Relaxed structures from a DFT study of these cases:
- a 2-atom Ag cluster on 4H-SiC(0001), with one H on each top Si atom
- a single Ag adatom on 4H-SiC(0001), with one H on each top Si atom
- a 3-atom Ag cluster on 4H-SiC(0001), with one H on each top Si atom
- a 4-atom Ag cluster on 4H-SiC(0001), with one H on each top Si atom
- a 5-atom Ag cluster on 4H-SiC(0001), with one H on each top Si atom
- a 6-atom Ag cluster on 4H-SiC(0001), with one H on each top Si atom

They can include metastable forms and reference structures, such as a clean host or a free molecule. Learned potentials proposed many of the starting structures, and made any amorphous part.

A slab (Ag5C48H24Si48, net moment 1 μB), relaxed in r2SCAN+rVV10 with the first 36 atoms held:
125
Lattice="10.6518 0 0 -5.3259 9.2248 0 0 0 29.3" pbc="T T F"
H 0 0 2
H 5.326 0 2
H 2.663 1.537 2
H 7.989 1.537 2
H 0 3.075 2
H 5.326 3.075 2
H -2.663 4.612 2
H 2.663 4.612 2
H 0 6.15 2
H 5.326 6.15 2
H -2.663 7.687 2
H 2.663 7.687 2
C 0 0 3.098
C 5.326 0 3.098
C 2.663 1.537 3.098
C 7.989 1.537 3.098
C 0 3.075 3.098
C 5.326 3.075 3.098
C -2.663 4.612 3.098
C 2.663 4.612 3.098
C 0 6.15 3.098
C 5.326 6.15 3.098
C -2.663 7.687 3.098
C 2.663 7.687 3.098
Si 3.551 0 3.729
Si 8.876 0 3.729
Si 0.888 1.537 3.729
Si 6.214 1.537 3.729
Si -1.775 3.075 3.729
Si 3.551 3.075 3.729
Si 0.888 4.612 3.729
Si 6.214 4.612 3.729
Si -1.775 6.15 3.729
Si 3.551 6.15 3.729
Si -4.438 7.687 3.729
Si 0.888 7.687 3.729
C 3.551 0 5.618
C 0.888 1.537 5.618
C 6.213 1.537 5.618
C -1.775 3.074 5.618
C 3.55 3.075 5.618
C 0.887 4.612 5.618
C 6.214 4.612 5.617
C -1.775 6.149 5.617
C 3.551 6.149 5.617
C -4.438 7.687 5.618
C 0.888 7.686 5.618
C 3.551 9.224 5.617
Si 2.662 1.536 6.246
Si 7.988 1.535 6.245
Si -0.001 3.073 6.246
Si 5.325 3.074 6.245
Si 2.662 4.611 6.245
Si 7.988 4.611 6.245
Si -0.001 6.148 6.245
Si 5.326 6.149 6.245
Si -2.663 7.686 6.246
Si 2.662 7.686 6.245
Si -0.001 9.223 6.245
Si 5.326 9.223 6.245
C 2.662 1.536 8.131
C 7.988 1.534 8.13
C -0.001 3.073 8.131
C 5.325 3.073 8.129
C 2.662 4.611 8.131
C 7.988 4.61 8.129
C -0.001 6.147 8.131
C 5.325 6.148 8.13
C -2.663 7.684 8.131
C 2.662 7.685 8.131
C 0 9.222 8.13
C 5.325 9.222 8.13
Si 4.438 1.534 8.762
Si 9.762 1.533 8.764
Si 1.773 3.072 8.764
Si 7.101 3.071 8.762
Si -0.89 4.61 8.765
Si 4.438 4.61 8.763
Si 1.773 6.149 8.763
Si 7.1 6.146 8.763
Si -0.889 7.684 8.766
Si 4.437 7.684 8.764
Si -3.552 9.221 8.763
Si 1.774 9.221 8.767
C 4.44 1.535 10.652
C 9.763 1.535 10.657
C 1.774 3.074 10.661
C 7.104 3.073 10.653
C -0.889 4.612 10.659
C 4.437 4.61 10.659
C 1.772 6.15 10.657
C 7.098 6.145 10.656
C -0.889 7.686 10.662
C 4.436 7.683 10.657
C -3.553 9.222 10.657
C 1.775 9.223 10.661
Si 5.325 0.002 11.279
Si 2.667 1.534 11.271
Si 7.989 1.537 11.276
Si -0.004 3.073 11.274
Si 5.33 3.071 11.27
Si 2.661 4.614 11.26
Si 7.987 4.61 11.274
Si -0.002 6.149 11.278
Si 5.325 6.148 11.276
Si -2.666 7.683 11.27
Si 2.663 7.686 11.277
Si 5.324 9.222 11.273
H 5.316 0.009 12.773
H 2.676 1.531 12.764
H 7.991 1.543 12.77
H 0.001 3.061 12.773
H 5.339 3.073 12.766
H 2.65 4.623 12.779
H 7.982 4.611 12.768
H 0.003 6.145 12.77
H 5.328 6.15 12.77
H -2.679 7.679 12.773
H 2.665 7.678 12.77
H 5.325 9.223 12.771
Ag 2.67 3.702 14.696
Ag 0.924 1.645 14.929
Ag -3.379 8.403 15.057
Ag 5.214 3.328 15.392
Ag 3.557 1.253 15.477

A slab (Ag5C48H24Si48, net moment 1 μB), relaxed in r2SCAN+rVV10 with the first 36 atoms held:
125
Lattice="10.6518 0 0 -5.3259 9.2248 0 0 0 29.3" pbc="T T F"
H 0 0 2
H 5.326 0 2
H 2.663 1.537 2
H 7.989 1.537 2
H 0 3.075 2
H 5.326 3.075 2
H -2.663 4.612 2
H 2.663 4.612 2
H 0 6.15 2
H 5.326 6.15 2
H -2.663 7.687 2
H 2.663 7.687 2
C 0 0 3.098
C 5.326 0 3.098
C 2.663 1.537 3.098
C 7.989 1.537 3.098
C 0 3.075 3.098
C 5.326 3.075 3.098
C -2.663 4.612 3.098
C 2.663 4.612 3.098
C 0 6.15 3.098
C 5.326 6.15 3.098
C -2.663 7.687 3.098
C 2.663 7.687 3.098
Si 3.551 0 3.729
Si 8.876 0 3.729
Si 0.888 1.537 3.729
Si 6.214 1.537 3.729
Si -1.775 3.075 3.729
Si 3.551 3.075 3.729
Si 0.888 4.612 3.729
Si 6.214 4.612 3.729
Si -1.775 6.15 3.729
Si 3.551 6.15 3.729
Si -4.438 7.687 3.729
Si 0.888 7.687 3.729
C 3.551 -0.001 5.618
C 8.877 -0.001 5.618
C 0.887 1.536 5.617
C 6.214 1.537 5.618
C -1.776 3.075 5.618
C 3.551 3.074 5.618
C 0.887 4.611 5.617
C 6.213 4.612 5.618
C -1.775 6.149 5.617
C 3.551 6.149 5.618
C -4.438 7.687 5.618
C 0.888 7.686 5.617
Si 2.662 1.536 6.245
Si 7.988 1.536 6.245
Si -0.001 3.072 6.245
Si 5.325 3.073 6.245
Si 2.662 4.611 6.245
Si 7.988 4.611 6.245
Si 0 6.148 6.245
Si 5.325 6.149 6.245
Si -2.663 7.686 6.245
Si 2.662 7.686 6.246
Si 0 9.223 6.245
Si 5.325 9.223 6.246
C 2.661 1.535 8.13
C 7.988 1.535 8.131
C -0.001 3.072 8.13
C 5.325 3.073 8.131
C 2.661 4.611 8.13
C 7.988 4.611 8.131
C -0.001 6.147 8.129
C 5.325 6.148 8.131
C -2.664 7.684 8.13
C 2.662 7.685 8.131
C 0 9.222 8.13
C 5.324 9.222 8.131
Si 4.436 1.533 8.762
Si 9.762 1.534 8.766
Si 1.773 3.072 8.763
Si 7.1 3.072 8.764
Si -0.887 4.609 8.762
Si 4.436 4.61 8.764
Si 1.774 6.147 8.765
Si 7.099 6.147 8.764
Si -0.889 7.683 8.762
Si 4.437 7.684 8.767
Si -3.553 9.22 8.764
Si 1.775 9.222 8.765
C -0.888 1.536 10.661
C 4.434 1.531 10.653
C 1.773 3.075 10.657
C 7.101 3.074 10.66
C -0.884 4.61 10.656
C 4.436 4.61 10.655
C 1.774 6.15 10.659
C 7.099 6.148 10.66
C -0.89 7.682 10.654
C 4.437 7.685 10.662
C -3.553 9.22 10.657
C 1.776 9.223 10.658
Si 2.66 1.535 11.267
Si 7.989 1.536 11.278
Si 0.001 3.073 11.276
Si 5.321 3.071 11.271
Si -2.659 4.612 11.257
Si 2.663 4.612 11.275
Si 5.322 6.146 11.277
Si 0 6.15 11.274
Si -2.662 7.687 11.274
Si 2.662 7.687 11.278
Si -0.001 9.221 11.271
Si 5.325 9.223 11.278
H 0.006 -0.001 12.771
H 2.651 1.539 12.769
H 7.982 1.545 12.774
H 0 3.078 12.771
H 5.315 3.063 12.762
H -2.641 4.619 12.774
H 2.671 4.606 12.771
H 5.323 6.138 12.774
H -0.01 6.151 12.769
H -2.655 7.689 12.77
H 2.66 7.686 12.771
H -0.008 9.213 12.767
Ag 7.3 4.058 14.723
Ag 3.119 2.254 15.025
Ag 4.703 4.439 15.196
Ag -1.127 9.048 15.195
Ag 5.796 1.951 15.354

A slab (Ag5C48H24Si48, net moment 1 μB), relaxed in r2SCAN+rVV10 with the first 36 atoms held:
125
Lattice="10.6518 0 0 -5.3259 9.2248 0 0 0 29.3" pbc="T T F"
H 0 0 2
H 5.326 0 2
H 2.663 1.537 2
H 7.989 1.537 2
H 0 3.075 2
H 5.326 3.075 2
H -2.663 4.612 2
H 2.663 4.612 2
H 0 6.15 2
H 5.326 6.15 2
H -2.663 7.687 2
H 2.663 7.687 2
C 0 0 3.098
C 5.326 0 3.098
C 2.663 1.537 3.098
C 7.989 1.537 3.098
C 0 3.075 3.098
C 5.326 3.075 3.098
C -2.663 4.612 3.098
C 2.663 4.612 3.098
C 0 6.15 3.098
C 5.326 6.15 3.098
C -2.663 7.687 3.098
C 2.663 7.687 3.098
Si 3.551 0 3.729
Si 8.876 0 3.729
Si 0.888 1.537 3.729
Si 6.214 1.537 3.729
Si -1.775 3.075 3.729
Si 3.551 3.075 3.729
Si 0.888 4.612 3.729
Si 6.214 4.612 3.729
Si -1.775 6.15 3.729
Si 3.551 6.15 3.729
Si -4.438 7.687 3.729
Si 0.888 7.687 3.729
C 0.888 1.536 5.618
C 6.214 1.537 5.618
C -1.776 3.075 5.618
C 3.551 3.074 5.618
C 0.888 4.612 5.617
C 6.214 4.612 5.618
C -1.775 6.149 5.618
C 3.551 6.149 5.618
C -4.438 7.686 5.618
C 0.888 7.687 5.618
C -1.775 9.224 5.617
C 3.55 9.224 5.618
Si 2.662 1.535 6.245
Si 7.988 1.536 6.246
Si 0 3.073 6.245
Si 5.325 3.073 6.246
Si 2.663 4.611 6.245
Si 7.988 4.611 6.246
Si 0 6.148 6.245
Si 5.325 6.148 6.246
Si -2.664 7.686 6.245
Si 2.663 7.685 6.246
Si 0 9.223 6.245
Si 5.325 9.222 6.246
C 2.662 1.533 8.13
C 7.988 1.535 8.132
C 0 3.073 8.129
C 5.326 3.072 8.133
C 2.663 4.61 8.13
C 7.987 4.611 8.132
C -0.001 6.147 8.13
C 5.324 6.147 8.133
C -2.665 7.685 8.13
C 2.662 7.684 8.132
C -0.001 9.222 8.13
C 5.325 9.221 8.132
Si 4.436 1.533 8.763
Si 9.764 1.534 8.764
Si 1.775 3.071 8.762
Si 7.1 3.071 8.766
Si -0.888 4.609 8.763
Si 4.436 4.609 8.766
Si 1.773 6.145 8.765
Si 7.099 6.148 8.764
Si -0.89 7.683 8.762
Si 4.436 7.684 8.768
Si -3.553 9.221 8.766
Si 1.774 9.22 8.765
C -0.886 1.535 10.655
C 4.437 1.534 10.657
C 1.78 3.073 10.653
C 7.1 3.073 10.664
C -0.888 4.61 10.659
C 4.437 4.612 10.66
C 1.774 6.146 10.659
C 7.098 6.149 10.659
C -0.891 7.68 10.654
C 4.437 7.685 10.664
C -3.551 9.221 10.662
C 1.773 9.221 10.657
Si -0.001 0 11.281
Si 2.662 1.536 11.275
Si 7.992 1.532 11.275
Si 0.005 3.072 11.267
Si 5.322 3.073 11.271
Si -2.663 4.614 11.266
Si 2.661 4.61 11.276
Si 0 6.149 11.275
Si 5.325 6.149 11.281
Si -2.662 7.686 11.277
Si 2.66 7.685 11.278
Si -0.003 9.219 11.268
H -0.005 0.008 12.775
H 2.664 1.542 12.77
H 8.001 1.526 12.768
H 0.018 3.074 12.766
H 5.321 3.063 12.778
H -2.666 4.619 12.78
H 2.658 4.606 12.77
H 5.33 6.142 12.774
H -0.001 6.152 12.77
H -2.657 7.68 12.77
H 2.646 7.686 12.776
H -0.009 9.209 12.767
Ag 8.148 3.734 14.817
Ag 6.04 2.031 14.867
Ag 1.188 8.634 15.07
Ag -0.066 2.766 15.267
Ag 8.527 1.105 15.41

A slab (Ag5C48H24Si48, net moment 1 μB), relaxed in r2SCAN+rVV10 with the first 36 atoms held:
125
Lattice="10.6518 0 0 -5.3259 9.2248 0 0 0 29.3" pbc="T T F"
H 0 0 2
H 5.326 0 2
H 2.663 1.537 2
H 7.989 1.537 2
H 0 3.075 2
H 5.326 3.075 2
H -2.663 4.612 2
H 2.663 4.612 2
H 0 6.15 2
H 5.326 6.15 2
H -2.663 7.687 2
H 2.663 7.687 2
C 0 0 3.098
C 5.326 0 3.098
C 2.663 1.537 3.098
C 7.989 1.537 3.098
C 0 3.075 3.098
C 5.326 3.075 3.098
C -2.663 4.612 3.098
C 2.663 4.612 3.098
C 0 6.15 3.098
C 5.326 6.15 3.098
C -2.663 7.687 3.098
C 2.663 7.687 3.098
Si 3.551 0 3.729
Si 8.876 0 3.729
Si 0.888 1.537 3.729
Si 6.214 1.537 3.729
Si -1.775 3.075 3.729
Si 3.551 3.075 3.729
Si 0.888 4.612 3.729
Si 6.214 4.612 3.729
Si -1.775 6.15 3.729
Si 3.551 6.15 3.729
Si -4.438 7.687 3.729
Si 0.888 7.687 3.729
C 3.551 0 5.617
C 8.877 0 5.617
C 0.888 1.538 5.617
C 6.214 1.538 5.617
C -1.775 3.075 5.617
C 3.551 3.075 5.618
C 0.889 4.612 5.617
C 6.214 4.612 5.617
C -1.775 6.15 5.617
C 3.551 6.15 5.617
C -4.438 7.687 5.617
C 0.888 7.687 5.616
Si 0.001 0.001 6.244
Si 5.326 0 6.245
Si 2.663 1.538 6.246
Si 7.989 1.538 6.246
Si 0.001 3.075 6.245
Si 5.327 3.075 6.246
Si -2.662 4.613 6.246
Si 2.664 4.613 6.246
Si 0.001 6.15 6.245
Si 5.327 6.15 6.245
Si -2.663 7.688 6.245
Si 2.663 7.688 6.244
C 0.002 0.001 8.128
C 5.326 0 8.128
C 2.663 1.538 8.13
C 7.99 1.538 8.131
C 0.002 3.076 8.13
C 5.327 3.076 8.131
C -2.662 4.613 8.131
C 2.664 4.613 8.131
C 0.002 6.15 8.128
C 5.327 6.151 8.129
C -2.663 7.688 8.128
C 2.663 7.688 8.127
Si 1.777 0.001 8.765
Si 7.102 0 8.761
Si -0.884 1.539 8.762
Si 4.439 1.538 8.764
Si 1.777 3.076 8.768
Si 7.103 3.076 8.766
Si -0.885 4.614 8.764
Si 4.439 4.613 8.764
Si -3.549 6.152 8.763
Si 1.776 6.151 8.765
Si -0.887 7.687 8.761
Si 4.438 7.691 8.758
C 4.436 7.694 10.649
C 1.777 0 10.659
C 7.101 -0.001 10.655
C -0.881 1.539 10.655
C 4.439 1.537 10.654
C 1.778 3.076 10.662
C 7.104 3.075 10.664
C -0.883 4.614 10.656
C 4.44 4.614 10.657
C -3.55 6.152 10.658
C 1.777 6.152 10.659
C -0.889 7.684 10.65
Si 0.002 0 11.273
Si 2.666 1.538 11.28
Si 7.995 1.534 11.258
Si 0.003 3.077 11.278
Si 5.324 3.073 11.279
Si -2.657 4.615 11.27
Si 2.665 4.614 11.279
Si 0.001 6.152 11.274
Si 5.322 6.158 11.254
Si -2.661 7.688 11.275
Si 2.664 7.689 11.273
Si -0.004 9.221 11.267
H 2.674 1.534 12.772
H 8.01 1.522 12.778
H -0.007 3.076 12.768
H 5.313 3.069 12.77
H -2.651 4.619 12.776
H 2.677 4.622 12.772
H -0.005 6.156 12.766
H 5.303 6.183 12.767
H -2.656 7.685 12.768
H 2.671 7.693 12.767
H -0.012 9.206 12.764
H 5.318 9.219 12.765
Ag 7.195 1.594 14.71
Ag 4.909 5.482 14.761
Ag 7.289 4.289 14.992
Ag 4.927 0.306 15.25
Ag 4.985 2.944 15.514

A slab (Ag5C48H24Si48, net moment 1 μB), relaxed in r2SCAN+rVV10 with the first 36 atoms held:
125
Lattice="10.6518 0 0 -5.3259 9.2248 0 0 0 29.3" pbc="T T F"
H 0 0 2
H 5.326 0 2
H 2.663 1.537 2
H 7.989 1.537 2
H 0 3.075 2
H 5.326 3.075 2
H -2.663 4.612 2
H 2.663 4.612 2
H 0 6.15 2
H 5.326 6.15 2
H -2.663 7.687 2
H 2.663 7.687 2
C 0 0 3.098
C 5.326 0 3.098
C 2.663 1.537 3.098
C 7.989 1.537 3.098
C 0 3.075 3.098
C 5.326 3.075 3.098
C -2.663 4.612 3.098
C 2.663 4.612 3.098
C 0 6.15 3.098
C 5.326 6.15 3.098
C -2.663 7.687 3.098
C 2.663 7.687 3.098
Si 3.551 0 3.729
Si 8.876 0 3.729
Si 0.888 1.537 3.729
Si 6.214 1.537 3.729
Si -1.775 3.075 3.729
Si 3.551 3.075 3.729
Si 0.888 4.612 3.729
Si 6.214 4.612 3.729
Si -1.775 6.15 3.729
Si 3.551 6.15 3.729
Si -4.438 7.687 3.729
Si 0.888 7.687 3.729
C 3.551 0 5.617
C 8.877 0 5.616
C 0.888 1.538 5.617
C 6.214 1.537 5.616
C -1.775 3.075 5.616
C 3.551 3.075 5.617
C 0.888 4.612 5.617
C 6.214 4.612 5.616
C -1.775 6.15 5.616
C 3.551 6.15 5.617
C -4.438 7.687 5.617
C 0.888 7.687 5.616
Si 0.001 0.001 6.245
Si 5.327 -0.001 6.245
Si 2.663 1.538 6.246
Si 7.989 1.537 6.244
Si 0 3.076 6.245
Si 5.326 3.076 6.245
Si -2.662 4.613 6.244
Si 2.663 4.613 6.245
Si 0 6.151 6.245
Si 5.327 6.15 6.245
Si -2.662 7.688 6.245
Si 2.664 7.688 6.245
C 0.001 0.001 8.128
C 5.327 0 8.127
C 2.664 1.539 8.129
C 7.989 1.537 8.126
C 0 3.076 8.128
C 5.327 3.077 8.127
C -2.662 4.613 8.126
C 2.663 4.614 8.129
C 0 6.15 8.128
C 5.326 6.15 8.128
C -2.662 7.688 8.129
C 2.664 7.688 8.128
Si 1.776 0.001 8.763
Si 7.102 0.001 8.765
Si -0.888 1.538 8.761
Si 4.441 1.538 8.761
Si 1.775 3.077 8.763
Si 7.104 3.075 8.76
Si -0.888 4.614 8.763
Si 4.439 4.614 8.763
Si -3.55 6.15 8.761
Si 1.775 6.153 8.761
Si -0.886 7.689 8.764
Si 4.439 7.688 8.763
C 4.443 1.539 10.647
C 7.107 3.076 10.647
C 1.775 0 10.656
C 7.103 0.001 10.658
C -0.887 1.538 10.65
C 1.775 3.077 10.657
C -0.888 4.615 10.656
C 4.439 4.613 10.659
C 7.099 6.147 10.653
C 1.773 6.154 10.653
C -0.887 7.69 10.659
C 4.438 7.686 10.655
Si 5.326 0.005 11.277
Si 10.649 0.001 11.269
Si 2.671 1.538 11.27
Si 7.99 1.54 11.271
Si -0.003 3.074 11.27
Si 5.334 3.072 11.268
Si 2.66 4.617 11.257
Si 7.988 4.611 11.271
Si -0.001 6.151 11.275
Si 5.327 6.15 11.275
Si -2.665 7.684 11.264
Si 2.664 7.689 11.274
H 5.319 0.012 12.767
H 10.646 0.005 12.765
H 2.684 1.54 12.758
H 7.995 1.548 12.762
H 0.001 3.056 12.77
H 5.35 3.072 12.763
H 2.645 4.63 12.779
H 7.981 4.611 12.762
H 0.004 6.148 12.765
H 5.334 6.152 12.769
H -2.683 7.678 12.773
H 2.665 7.682 12.764
Ag 2.699 3.731 14.647
Ag -3.375 8.484 14.794
Ag 0.872 1.71 14.856
Ag 5.238 3.245 15.329
Ag 3.454 1.303 15.582

A slab (Ag5C48H24Si48, net moment 1 μB), relaxed in r2SCAN+rVV10 with the first 36 atoms held:
125
Lattice="10.6518 0 0 -5.3259 9.2248 0 0 0 29.3" pbc="T T F"
H 0 0 2
H 5.326 0 2
H 2.663 1.537 2
H 7.989 1.537 2
H 0 3.075 2
H 5.326 3.075 2
H -2.663 4.612 2
H 2.663 4.612 2
H 0 6.15 2
H 5.326 6.15 2
H -2.663 7.687 2
H 2.663 7.687 2
C 0 0 3.098
C 5.326 0 3.098
C 2.663 1.537 3.098
C 7.989 1.537 3.098
C 0 3.075 3.098
C 5.326 3.075 3.098
C -2.663 4.612 3.098
C 2.663 4.612 3.098
C 0 6.15 3.098
C 5.326 6.15 3.098
C -2.663 7.687 3.098
C 2.663 7.687 3.098
Si 3.551 0 3.729
Si 8.876 0 3.729
Si 0.888 1.537 3.729
Si 6.214 1.537 3.729
Si -1.775 3.075 3.729
Si 3.551 3.075 3.729
Si 0.888 4.612 3.729
Si 6.214 4.612 3.729
Si -1.775 6.15 3.729
Si 3.551 6.15 3.729
Si -4.438 7.687 3.729
Si 0.888 7.687 3.729
C 3.551 0 5.617
C 8.877 0 5.617
C 0.888 1.537 5.617
C 6.214 1.537 5.617
C -1.775 3.075 5.618
C 3.551 3.075 5.617
C 0.888 4.612 5.617
C 6.214 4.612 5.617
C -1.775 6.15 5.617
C 3.551 6.149 5.617
C -4.438 7.687 5.617
C 0.888 7.687 5.617
Si 0 0 6.245
Si 5.326 0 6.245
Si 2.663 1.538 6.245
Si 7.989 1.538 6.246
Si 0.001 3.074 6.247
Si 5.326 3.075 6.244
Si -2.663 4.613 6.245
Si 2.663 4.612 6.245
Si 5.327 6.15 6.245
Si 0 6.15 6.245
Si -2.662 7.687 6.246
Si 2.663 7.687 6.244
C 0 0 8.129
C 5.326 -0.001 8.128
C 2.664 1.538 8.129
C 7.989 1.538 8.131
C 0 3.075 8.132
C 5.326 3.075 8.127
C -2.663 4.613 8.129
C 2.663 4.613 8.13
C 0 6.15 8.129
C 5.327 6.15 8.128
C -2.662 7.687 8.129
C 2.664 7.688 8.127
Si 1.776 -0.001 8.762
Si -0.887 1.536 8.765
Si 4.439 1.537 8.762
Si 1.776 3.074 8.765
Si 7.101 3.077 8.762
Si -0.888 4.614 8.763
Si 4.44 4.612 8.76
Si -3.55 6.15 8.766
Si 1.775 6.152 8.761
Si -0.888 7.688 8.766
Si 4.439 7.687 8.762
Si 1.774 9.223 8.761
C 1.777 -0.001 10.648
C 4.441 1.538 10.653
C 9.763 1.535 10.663
C 1.777 3.076 10.663
C 7.099 3.08 10.656
C -0.889 4.616 10.653
C 4.441 4.612 10.651
C -3.55 6.15 10.66
C 1.774 6.155 10.656
C -0.888 7.688 10.66
C 4.438 7.685 10.653
C 1.773 9.223 10.653
Si 5.325 0.001 11.276
Si 2.666 1.531 11.274
Si 7.981 1.537 11.254
Si -0.003 3.079 11.27
Si 5.323 3.074 11.273
Si -2.661 4.614 11.278
Si 2.667 4.619 11.252
Si -0.001 6.151 11.277
Si 5.326 6.15 11.274
Si -2.664 7.69 11.278
Si 2.666 7.69 11.273
Si -5.32 9.219 11.274
H 5.331 0.009 12.768
H 2.673 1.519 12.765
H 7.954 1.528 12.774
H -0.01 3.085 12.782
H 5.316 3.078 12.766
H -2.646 4.606 12.769
H 2.685 4.645 12.772
H 0.004 6.144 12.767
H 5.314 6.14 12.764
H -2.669 7.697 12.768
H 2.667 7.702 12.768
H -5.314 9.206 12.766
Ag 8.794 0.909 14.568
Ag 2.648 3.66 14.581
Ag 0.279 2.476 14.904
Ag 0.195 0.002 16
Ag 2.527 1.387 15.965

A slab (Ag5C48H24Si48, net moment 0.9 μB), relaxed in PBEsol with the first 36 atoms held:
125
Lattice="10.6518 0 0 -5.3259 9.2248 0 0 0 29.3" pbc="T T F"
H 0 0 2
H 5.326 0 2
H 2.663 1.537 2
H 7.989 1.537 2
H 0 3.075 2
H 5.326 3.075 2
H -2.663 4.612 2
H 2.663 4.612 2
H 0 6.15 2
H 5.326 6.15 2
H -2.663 7.687 2
H 2.663 7.687 2
C 0 0 3.098
C 5.326 0 3.098
C 2.663 1.537 3.098
C 7.989 1.537 3.098
C 0 3.075 3.098
C 5.326 3.075 3.098
C -2.663 4.612 3.098
C 2.663 4.612 3.098
C 0 6.15 3.098
C 5.326 6.15 3.098
C -2.663 7.687 3.098
C 2.663 7.687 3.098
Si 3.551 0 3.729
Si 8.876 0 3.729
Si 0.888 1.537 3.729
Si 6.214 1.537 3.729
Si -1.775 3.075 3.729
Si 3.551 3.075 3.729
Si 0.888 4.612 3.729
Si 6.214 4.612 3.729
Si -1.775 6.15 3.729
Si 3.551 6.15 3.729
Si -4.438 7.687 3.729
Si 0.888 7.687 3.729
C 3.55 0 5.618
C 8.876 0 5.618
C 0.887 1.538 5.617
C 6.214 1.537 5.617
C -1.775 3.075 5.619
C 3.551 3.075 5.618
C 0.888 4.612 5.618
C 6.214 4.612 5.617
C -1.775 6.15 5.619
C 3.551 6.149 5.617
C -4.438 7.688 5.617
C 0.887 7.686 5.616
Si 0.001 0.001 6.245
Si 2.662 1.538 6.247
Si 7.989 1.538 6.246
Si 0.001 3.075 6.248
Si 5.327 3.075 6.246
Si -2.663 4.612 6.248
Si 2.663 4.612 6.246
Si 0 6.15 6.247
Si 5.327 6.15 6.245
Si -2.663 7.688 6.248
Si 2.662 7.687 6.244
Si 0 9.223 6.244
C 0.001 0.002 8.13
C 2.661 1.538 8.132
C 7.99 1.538 8.133
C 0.002 3.076 8.136
C 5.328 3.074 8.131
C -2.663 4.613 8.136
C 2.663 4.612 8.133
C 0 6.15 8.134
C 5.327 6.151 8.13
C -2.663 7.688 8.134
C 2.662 7.687 8.128
C 0 9.222 8.128
Si 1.775 0 8.767
Si -0.885 1.538 8.765
Si 4.437 1.534 8.758
Si 1.777 3.076 8.772
Si 7.102 3.075 8.764
Si -0.885 4.613 8.767
Si 4.44 4.612 8.758
Si -3.551 6.152 8.767
Si 1.776 6.151 8.765
Si -0.887 7.687 8.767
Si 4.437 7.691 8.757
Si 1.774 9.224 8.76
C 4.436 1.53 10.644
C 4.434 7.695 10.648
C 1.776 0 10.661
C 7.1 -0.001 10.655
C -0.881 1.539 10.664
C 1.78 3.077 10.675
C 7.104 3.074 10.67
C -0.882 4.613 10.664
C 4.442 4.613 10.651
C 1.777 6.154 10.662
C 7.098 6.152 10.669
C -0.887 7.686 10.662
Si 5.325 0.001 11.274
Si 2.669 1.533 11.284
Si 7.992 1.53 11.254
Si 0.003 3.077 11.288
Si 5.318 3.062 11.267
Si -2.658 4.617 11.264
Si 2.672 4.62 11.27
Si 0.002 6.153 11.283
Si 5.314 6.159 11.257
Si -2.661 7.691 11.284
Si 2.665 7.691 11.274
Si -5.323 9.222 11.279
H 5.351 0.028 12.788
H 2.683 1.526 12.786
H 7.993 1.519 12.813
H 5.296 3.023 12.777
H -0.006 3.077 12.79
H -2.653 4.615 12.825
H 2.743 4.661 12.811
H 0.005 6.151 12.786
H 5.252 6.169 12.792
H -2.66 7.689 12.788
H 2.67 7.694 12.781
H 5.321 9.211 12.782
Ag 6.827 1.579 14.344
Ag 4.28 5.058 14.32
Ag 6.863 4.327 14.381
Ag 5.022 2.988 15.787
Ag 5.386 0.393 16.215
